Relaxed structures: amorphous Al50Te50 oxide

A learned potential made each cell by melting and quenching, and DFT then relaxed it at 0 K.

A cell of the glass, with its volume free (Al18O63Te18), relaxed in r2SCAN+rVV10:
99
Lattice="11.2625 0 0 0 11.2625 0 0 0 11.2625" pbc="T T T"
O 1.067 0.285 0.327
Al 2.798 0.008 0.486
Al 1.734 8.091 0.529
Te 5.435 4.698 0.632
O 9.9 4.044 0.679
O 8.543 6.726 0.65
O 8.777 0.671 0.837
O 2.569 6.519 0.819
Al 3.05 2.892 0.875
O 2.817 9.561 0.913
O 3.266 1.323 1.743
O 5.671 3.179 1.817
O 3.13 4.16 2.069
O 0.528 5.223 2.203
O 1.254 8.264 2.327
Al 10.289 4.312 2.386
O 7.134 10.42 2.427
Al 8.706 0.048 2.523
Te 2.248 5.77 2.546
O 10.004 10.22 2.531
O 6.171 5.461 2.621
Te 7.899 6.814 2.58
Al 2.686 9.427 2.727
O 4.424 10.503 2.728
O 8.706 5.147 2.811
O 10.308 2.546 2.878
Al 0.027 9.3 3.156
Al 4.149 0.925 3.29
O 9.62 7.589 3.313
Te 6.406 3.646 3.548
Te 5.906 9.558 3.545
O 1.435 10.472 3.482
O 5.671 1.682 3.803
O 3.634 8.419 3.829
O 8.327 1.108 3.956
O 10.538 4.485 4.529
O 3.206 0.542 4.746
Te 10.151 2.257 4.709
O 5.021 4.138 4.701
O 7.475 7.301 4.67
Al 1.276 0.349 4.84
O 0.983 2.139 4.791
O 2.021 4.751 4.836
O 11.199 8.746 4.868
O 10.647 0.354 5.027
Al 6.908 0.961 5.128
O 5.981 10.664 5.055
Te 9.505 7.918 5.219
O 8.636 9.565 5.306
Te 3.082 7.682 5.544
Al 2.014 3.23 5.746
Te 0.364 5.46 5.718
O 4.708 6.822 5.69
Al 6.399 6.964 6.009
Al 9.449 10.85 6.185
O 6.29 2.154 6.331
Al 4.987 3.336 6.287
Al 3.381 10.982 6.329
O 3.652 9.227 6.441
O 3.416 2.669 6.514
O 7.105 5.447 6.492
O 8.133 0.679 6.572
O 1.631 11.213 6.582
O 0.82 3.972 6.878
O 10.131 5.518 7.178
O 2.339 6.617 7.415
O 6.607 8.072 7.394
O 10.387 10.424 7.526
O 4.208 0.15 7.777
Al 7.419 1.753 7.837
O 5.223 4.142 7.864
O 8.011 3.443 8.026
Al 0.598 11.136 8.023
Te 6.899 4.928 8.274
Te 10.564 4.495 8.694
Te 5.554 8.563 8.852
O 0.717 1.387 8.961
O 5.997 1.547 9.011
Te 4.106 1.59 8.966
O 4.666 6.929 9.024
Te 2.676 6.094 9.17
Te 0.035 8.403 9.321
O 1.03 9.984 9.274
O 8.447 1.263 9.379
O 0.675 5.627 9.371
O 9.22 5.488 9.586
O 9.317 8.972 9.576
O 2.15 7.765 9.901
O 6.825 7.894 10.187
O 3.877 0.437 10.446
O 7.062 10.423 10.463
Te 0.194 1.703 10.773
Te 7.373 1.036 10.884
O 4.342 3.37 10.983
O 1.641 2.864 11.096
O 7.11 4.339 11.086
Te 8.223 8.916 11.079
Al 8.757 5.092 11.238
O 0.052 8.283 11.187

A cell of the glass, with its volume free (Al18O63Te18), relaxed in r2SCAN+rVV10:
99
Lattice="10.9965 0 0 0 10.9965 0 0 0 10.9965" pbc="T T T"
O 3.659 8.063 0.665
O 7.765 6.181 0.796
Al 7.835 8.155 0.786
Te 1.642 5.788 0.895
Al 10.43 3.207 1.02
O 8.318 9.947 1.124
Al 10.705 8.303 1.32
O 6.553 1.657 1.454
O 0.327 1.84 1.611
O 0.236 9.895 1.574
O 0.862 4.248 1.718
Te 5.307 4.376 1.679
O 4.6 10.227 1.704
O 2.547 0.892 1.848
Al 2.022 2.641 1.807
O 6.43 8.319 1.834
O 3.829 3.254 1.915
O 8.964 3.467 1.907
Al 4.757 8.477 2.034
O 0.71 6.893 2.185
O 9.199 7.784 2.215
O 4.438 5.956 2.261
Al 10.84 0.348 2.407
Te 8.675 5.902 2.434
O 9.12 0.933 2.732
Te 4.117 0.671 2.777
Te 7.691 10.571 2.797
Al 8.711 2.624 3.485
O 7.181 6.289 3.516
O 3.909 8.152 3.58
O 2.054 2.787 3.665
O 5.645 4.044 3.872
Al 3.984 6.389 3.911
Al 0.951 6.693 4.005
O 0.369 0.086 4.109
O 8.709 9.769 4.154
O 7.299 1.835 4.341
O 2.405 5.869 4.317
O 1.255 8.409 4.322
O 3.453 10.739 4.286
O 10.229 2.878 4.536
O 8.246 4.212 4.481
O 10.479 5.944 4.645
Al 2.914 9.126 4.779
Te 5.659 2.494 5.014
Al 6.665 5.207 4.964
Te 1.404 2.312 5.311
O 5.085 6.188 5.251
Te 10.951 9.768 5.357
Te 8.15 7.817 5.522
O 6.405 8.539 5.586
Te 9.844 4.422 5.653
O 3.172 2.54 6.109
O 0.868 4.033 6.068
O 7.597 6.128 6.199
O 1.72 9.907 6.176
O 6.121 3.867 6.287
O 3.749 8.568 6.348
Al 5.176 7.459 6.476
O 10.335 0.178 6.766
Te 5.404 10.797 6.897
O 6.146 1.564 7.032
Te 2.574 5.473 7.234
O 8.664 8.451 7.241
O 1.631 7.121 7.301
Al 2.282 8.83 7.554
O 3.831 0.264 7.807
Al 3.22 1.932 7.76
O 4.244 6.263 7.92
Al 6.232 3.149 8.03
O 8.135 3.465 8.032
O 6.128 7.759 7.971
O 1.61 2.015 8.401
O 6.377 10.294 8.378
O 4.352 3.084 8.541
Al 7.597 8.991 8.564
O 0.782 9.531 8.627
Te 10.523 10.985 8.643
O 1.688 4.875 8.815
O 9.292 5.826 8.86
O 6.605 5.193 9
O 3.224 8.698 9.092
O 8.949 10.119 9.125
Al 1.108 3.266 9.492
Te 5.606 6.78 9.511
Te 10.621 7.087 9.458
Te 8.332 4.329 9.667
O 6.647 2.559 9.781
O 7.168 8.086 10.074
O 10.476 3.225 10.227
Al 3.95 3.094 10.314
O 4.422 1.424 10.719
Te 2.574 9.289 10.748
Te 6.248 0.966 10.773
O 0.051 5.733 10.821
O 9.672 7.986 10.815
O 2.243 3.124 10.857
O 4.643 4.626 10.861
O 1.192 7.931 10.926

A cell of the glass, with its volume free (Al18O63Te18), relaxed in r2SCAN+rVV10:
99
Lattice="11.0656 0 0 0 11.0656 0 0 0 11.0656" pbc="T T T"
O 2.941 9.395 0.227
Al 9.718 9.642 0.184
O 3.086 0.731 0.332
O 8.65 11.043 0.356
O 0.82 7.751 0.499
O 0.251 5.084 0.596
O 5.554 0.365 0.736
Al 2.576 7.742 0.734
Al 1.675 10.768 0.724
O 10.044 2.563 0.775
O 7.115 8.893 0.885
Al 4.473 1.782 1.007
Te 10.434 6.748 1.163
Al 7.103 10.705 1.167
O 5.758 2.995 1.529
O 0.882 1.226 1.804
O 9.811 8.862 1.752
Te 5.887 7.86 2.031
Te 0.072 3.298 2.116
O 1.438 10.021 2.341
O 4.174 4.849 2.517
O 2.96 7.554 2.551
O 3.796 1.863 2.714
O 9.506 4.341 2.688
O 5.384 9.431 2.833
O 11.062 6.66 2.925
O 7.822 10.539 2.872
O 7.508 7.526 3.002
Al 8.634 8.948 3.043
Te 0.159 0.324 3.335
Te 5.221 3.427 3.275
O 7.587 2.161 3.39
Al 2.355 9.013 3.435
O 10.423 2.179 3.576
O 6.992 4.719 3.689
Al 3.561 6.06 3.651
O 5.113 7.053 3.929
Al 3.258 0.897 4.113
Al 7.369 0.607 4.168
Te 8.493 3.649 4.2
O 3.456 10.17 4.188
O 1.505 0.871 4.463
O 1.959 5.824 4.487
O 9.496 8.537 4.511
O 5.719 0.446 4.679
O 1.163 8.659 4.668
Al 5.16 9.851 4.741
Te 10.908 7.328 4.864
O 4.13 4.898 5.136
Te 6.646 7.013 5.147
O 6.679 8.91 5.15
O 3.611 2.002 5.445
O 8.465 0.423 5.529
O 9.208 5.422 5.663
Te 2.468 4.693 5.979
O 5.292 6.883 6.482
O 4.558 9.637 6.526
Te 3.344 7.999 6.787
Te 4.654 1.506 6.946
O 5.888 2.943 6.907
O 10.447 7.941 6.977
Te 8.292 10.334 7.04
O 2.53 6.064 7.242
O 8.605 3.395 7.539
Te 9.151 5.351 7.544
Te 10.237 2.295 7.604
O 7.115 5.526 7.6
O 6.653 10.937 7.669
O 3.484 2.788 7.924
O 10.967 4.205 7.884
O 1.893 8.769 7.862
O 9.315 0.501 8.105
Al 6.207 4.111 8.141
Al 5.837 6.869 8.238
O 6.859 8.347 8.229
Al 5.352 9.724 8.275
O 4.305 7.992 8.417
Te 0.21 8.251 8.619
O 4.842 5.256 8.728
O 4.166 11.058 8.932
O 0.335 6.475 9.155
O 10.845 2.04 9.358
Te 2.603 2.312 9.595
Al 0.218 4.778 9.745
O 6.646 3.931 9.823
O 1.806 3.984 9.848
O 9.404 4.665 9.91
O 8.327 2.055 10.112
Al 7.141 8.443 10.057
O 8.947 8.6 10.07
O 5.692 9.502 10.066
O 6.28 6.768 10.15
Al 9.829 1.164 10.627
O 4.074 2.896 10.637
Al 4.313 10.507 10.638
Te 4.93 5.377 10.664
O 3.488 6.563 10.903
O 0.04 10.756 10.899
Te 8.152 3.67 10.965

A cell of the glass, with its volume free (Al18O63Te18), relaxed in r2SCAN+rVV10:
99
Lattice="11.1829 0 0 0 11.1829 0 0 0 11.1829" pbc="T T T"
Al 9.2 5.305 0.047
O 7.373 4.923 0.306
O 9.15 0.694 0.52
O 1.978 6.91 0.725
Te 9.426 10.013 0.691
O 2.886 0.72 0.845
Te 6.2 3.665 0.918
O 4.902 6.349 0.893
Al 3.271 5.773 1.051
O 5.587 8.852 1.435
O 1.095 9.897 1.689
O 0.373 3.299 1.751
Te 6.394 7.02 1.811
Al 1.206 8.11 1.789
O 9.431 5.277 1.877
O 10.613 7.814 1.902
O 8.069 9.746 2.068
O 7.192 2.742 2.344
Te 6.427 0.863 2.416
O 3.268 4.853 2.526
Te 2.186 11.149 2.524
O 3.54 9.923 2.602
Te 10.259 2.58 2.923
O 6.227 5.123 2.867
O 4.864 1.68 3.068
Te 10.043 6.516 3.141
O 1.841 7.528 3.333
Al 4.904 9.121 3.261
O 5.577 7.493 3.476
O 8.381 7.202 3.628
O 7.919 0.778 3.686
O 6.058 10.394 3.686
O 10.022 10.399 3.692
O 0.297 1.65 3.927
Te 8.173 10.044 3.975
Te 2.319 4.906 4.108
O 10.065 3.948 4.379
Al 4.478 2.4 4.619
Te 6.967 4.738 4.562
O 1.551 10.027 4.587
O 2.911 3.18 4.662
Al 2.32 8.441 4.731
O 4.08 8.627 4.915
Al 11.045 9.997 5.046
O 5.747 3.469 5.135
O 3.626 5.753 5.106
Al 4.74 7.037 5.467
O 4.277 0.952 5.595
O 6.299 6.154 5.635
O 10.442 8.525 5.729
Te 1.316 1.275 6.039
O 0.4 5.369 6.138
O 1.776 7.586 6.187
O 11.001 0.119 6.255
Te 10.203 4.086 6.323
Al 11.173 7.09 6.502
O 6.953 11.084 6.479
O 8.753 2.225 6.557
O 9.362 6.386 6.569
O 0.408 2.837 6.669
Te 8.1 7.747 6.718
Te 5.106 11.034 6.848
O 4.391 7.343 7.32
Te 8.735 0.683 7.548
Al 2.616 7.517 7.771
O 1.726 1.042 7.863
O 5.099 1.188 8.111
O 7.155 6.822 8.119
O 0.17 7.407 8.245
O 8.709 8.752 8.199
O 2.181 9.174 8.354
Al 5.465 6.855 8.673
Te 0.349 9.232 8.879
O 7.624 1.297 9.014
O 10.035 1.35 9.058
O 2.398 6.375 9.099
Al 0.617 1.354 9.218
O 5.045 5.277 9.269
Te 3.561 4.114 9.354
Al 5.895 1.428 9.711
Al 7.881 7.995 9.658
O 5.984 8.155 9.839
O 1.11 2.723 10.097
O 4.672 2.738 10.085
O 1.06 11.015 10.123
Al 1.087 6.652 10.302
Te 3.067 11.141 10.29
Al 8.756 1.908 10.41
O 8.754 6.822 10.527
O 0.47 8.357 10.53
O 5.425 11.088 10.538
O 8.127 9.539 10.634
O 11.12 5.39 10.788
O 3.48 9.388 10.798
O 9.554 3.442 10.88
O 6.983 2.265 10.991
Al 5.277 9.368 10.954
O 2.946 4.528 11.054
Al 0.164 3.677 11.164

A cell of the glass, with its volume free (Al18O63Te18), relaxed in r2SCAN+rVV10:
99
Lattice="11.1503 0 0 0 11.1503 0 0 0 11.1503" pbc="T T T"
Te 7.385 9.147 0.046
O 10.123 0.683 0.061
O 4.388 6.754 0.101
Te 2.785 7.925 0.056
Al 10.855 10.079 0.123
Te 4.95 0.943 0.452
O 2.028 6.203 0.531
Al 3.663 5.145 0.559
O 1.453 10.634 0.559
O 5.487 4.92 0.898
Al 6.132 6.673 0.866
O 2.26 2.137 1.19
O 0.317 4.44 1.154
O 6.05 11.01 1.534
O 5.867 8.308 1.573
O 4.877 2.349 1.727
O 10.687 9.626 1.851
Te 6.708 3.974 2.098
O 7.356 5.898 2.087
O 3.701 10.637 2.137
O 3.04 4.597 2.165
Al 1.185 5.629 2.257
Te 1.814 10.141 2.337
Al 3.306 2.866 2.419
Te 10.681 3.189 2.385
Al 5.186 9.62 2.534
O 9.181 4.29 2.626
O 10.699 6.65 2.565
Al 8.947 6.122 2.972
Al 10.39 8.363 2.978
O 8.656 8.014 3.231
O 2.157 6.823 3.253
O 1.29 0.441 3.446
Te 4.02 6.669 3.404
O 0.713 4.2 3.594
O 5.764 4.154 3.646
O 7.642 1.741 3.746
O 4.247 8.528 3.693
O 6.368 10.051 3.911
Te 6.023 0.947 4.046
O 3.393 2.209 3.989
O 10.276 2.478 4.418
Al 7.8 9.075 4.408
O 11.096 8.895 4.536
O 8.869 10.454 4.607
O 8.722 5.695 4.704
Al 2.341 1.097 4.758
O 4.081 6.327 5.261
Al 0.552 3.659 5.36
Te 10.54 10.498 5.419
O 3.236 10.83 5.425
Te 8.817 3.068 5.486
O 1.459 2.203 5.842
O 7.673 7.95 5.778
O 6.124 1.061 5.934
Te 3.122 8.982 5.944
Te 3.879 4.41 5.96
O 1.709 4.855 6.099
Te 9.056 6.758 6.21
O 10.234 4.046 6.352
O 8.981 1.508 6.552
O 5.827 4.524 6.58
O 9.951 9.603 6.922
O 4.658 8.732 6.978
O 3.785 2.499 7.148
Al 7.711 0.587 7.381
Al 5.07 1.358 7.377
O 1.845 9.198 7.354
O 7.069 10.156 7.368
O 8.013 5.747 7.475
O 1.412 0.493 7.565
Al 2.089 2.113 7.628
O 3.614 5.251 7.673
Al 1.819 5.092 7.874
Te 6.134 5.693 8.024
Al 5.586 9.758 8.134
O 6.611 1.791 8.181
O 4.438 11.104 8.193
O 1.37 3.507 8.428
O 9.915 7.762 8.598
Al 9.759 9.584 8.675
O 8.901 0.153 8.75
O 0.95 6.255 8.804
Te 2.079 10.454 8.85
O 6.468 4.416 9.322
O 2.998 8.136 9.423
O 0.147 10.296 9.396
O 2.544 1.539 9.544
Te 10.081 1.468 9.522
Al 7.039 2.764 9.56
O 8.777 2.786 9.805
O 6.093 9.48 9.851
Te 10.745 6.783 9.959
O 9.241 9.332 10.439
O 3.228 3.973 10.493
Te 1.725 2.854 10.628
O 7.348 7.28 10.832
O 0.522 8.196 10.841
O 6.418 1.87 10.901

A cell of the glass, with its volume free (Al18O63Te18), relaxed in r2SCAN+rVV10:
99
Lattice="11.3127 0 0 0 11.3127 0 0 0 11.3127" pbc="T T T"
O 10.144 1.625 0.178
O 7.25 8.864 0.166
Al 6.866 7.172 0.265
O 4.229 4.99 0.433
Te 9.205 4.964 0.534
O 0.958 8.591 0.903
O 3.145 2.323 0.997
O 7.538 4.236 1.026
O 4.946 10.221 1.148
Al 3.685 3.824 1.624
Te 11.21 9.907 1.709
O 6.293 6.578 1.875
Te 7.954 1.175 2.006
O 9.763 8.808 2.015
O 11.297 3.102 2.075
O 9.803 5.708 2.108
Al 6.546 4.864 2.362
O 5.242 3.683 2.537
O 2.428 4.592 2.558
O 6.154 0.866 2.699
O 8.873 11.138 2.86
Al 5.241 10.322 2.965
O 6.807 9.439 3.062
O 3.273 10.488 3.135
O 8.127 2.589 3.224
O 4.644 8.501 3.254
Al 8.543 9.255 3.252
Te 0.786 4.189 3.393
Al 6.306 7.674 3.365
Te 2.744 8.655 3.421
O 0.72 9.788 3.389
Te 2.045 0.956 3.466
Al 5.322 2.215 3.587
O 8.097 7.508 3.619
O 3.69 1.717 3.734
Al 9.145 6.089 3.74
O 7.569 4.975 3.791
O 1.348 2.671 4.371
O 10.577 7.051 4.423
O 9.819 4.57 4.583
O 5.686 6.68 4.777
O 5.322 10.893 4.764
O 9.21 9.55 4.916
Te 8.336 3.484 4.978
O 5.857 2.722 5.128
O 1.845 0.262 5.194
O 9.817 1.995 5.182
O 2.811 8.536 5.304
Te 10.263 8.255 5.798
O 7.712 0.517 6.095
Te 6.317 10.468 6.246
Te 9.634 0.543 6.346
O 8.732 7.186 6.379
Al 2.19 1.146 6.633
Al 5.007 3.091 6.576
O 4.527 4.836 6.643
Te 5.597 6.361 6.593
O 3.352 2.493 6.802
O 7.157 5.314 6.923
Te 2.158 8.871 7.194
O 9.633 4.401 7.332
O 5.246 0.151 7.381
O 0.946 2.134 7.412
O 2.147 7.02 7.515
O 9.235 9.709 7.69
O 9.545 1.754 7.827
Al 10.911 3.239 7.837
O 3.914 9.049 7.785
O 2.464 11.222 7.844
Te 8.897 6.016 7.927
O 6.013 2.713 7.967
Al 2.287 3.269 8.033
O 1.027 4.502 7.994
O 10.669 6.834 8.053
Al 0.935 6.178 8.486
Al 4.256 10.632 8.64
O 11.166 11.179 9.101
Te 9.843 9.882 9.435
O 3.046 3.025 9.543
O 1.617 9.276 9.525
Al 1.659 11.089 9.503
O 10.685 2.973 9.576
O 5.611 9.904 9.596
Al 9.377 1.639 9.734
Te 6.19 3.216 9.741
O 8.671 11.275 9.891
O 3.429 0.052 10.039
O 7.948 2.663 9.994
O 1.277 6.473 10.152
Te 4.009 6.134 10.302
O 5.824 6.62 10.275
O 5.334 1.794 10.602
Al 3.451 1.718 10.692
O 1.421 1.108 10.762
Al 1.754 8.034 10.764
O 8.449 6.494 11.109
O 3.439 7.659 11.215
Te 6.303 10.471 11.216
Te 0.418 2.646 11.268
